Relaxed crystal structures

SrCO3 (P63/mmc), relaxed in r2SCAN:
{"group": "P6_3/mmc", "cell": {"a": 5.322, "c": 7.005}, "sites": [["Sr", "2a", 0, 0, 0], ["C", "2c", "1/3", "2/3", 0.25], ["O", "6h", 0.1938, 0.3876, 0.25]]}

SrCO3 (P62), relaxed in r2SCAN:
{"group": "P6_2", "cell": {"a": 5.192, "c": 12.679}, "sites": [["Sr", "3b", 0.5, 0.5, 0.2233], ["C", "3b", 0.5, 0.5, -0.0036], ["O", "3b", 0.5, 0.5, 0.8946], ["O", "6c", 0.5655, 0.7406, 0.047]]}

SrCO3 (C2/c), relaxed in r2SCAN:
{"group": "C2/c", "cell": {"a": 11.964, "b": 6.901, "c": 10.062, "beta": 112.98}, "sites": [["Sr", "8f", 0.0879, 0.2364, 0.4995], ["Sr", "4c", 0.25, 0.25, 0], ["C", "8f", 0.114, 0.4669, 0.2476], ["C", "4e", 0, 0.8105, 0.25], ["O", "8f", 0.1224, 0.4181, 0.1252], ["O", "8f", 0.2045, 0.4194, 0.3713], ["O", "8f", 0.0998, 0.6843, 0.2479], ["O", "8f", 0.0417, 0.911, 0.373], ["O", "4e", 0, 0.3797, 0.25]]}
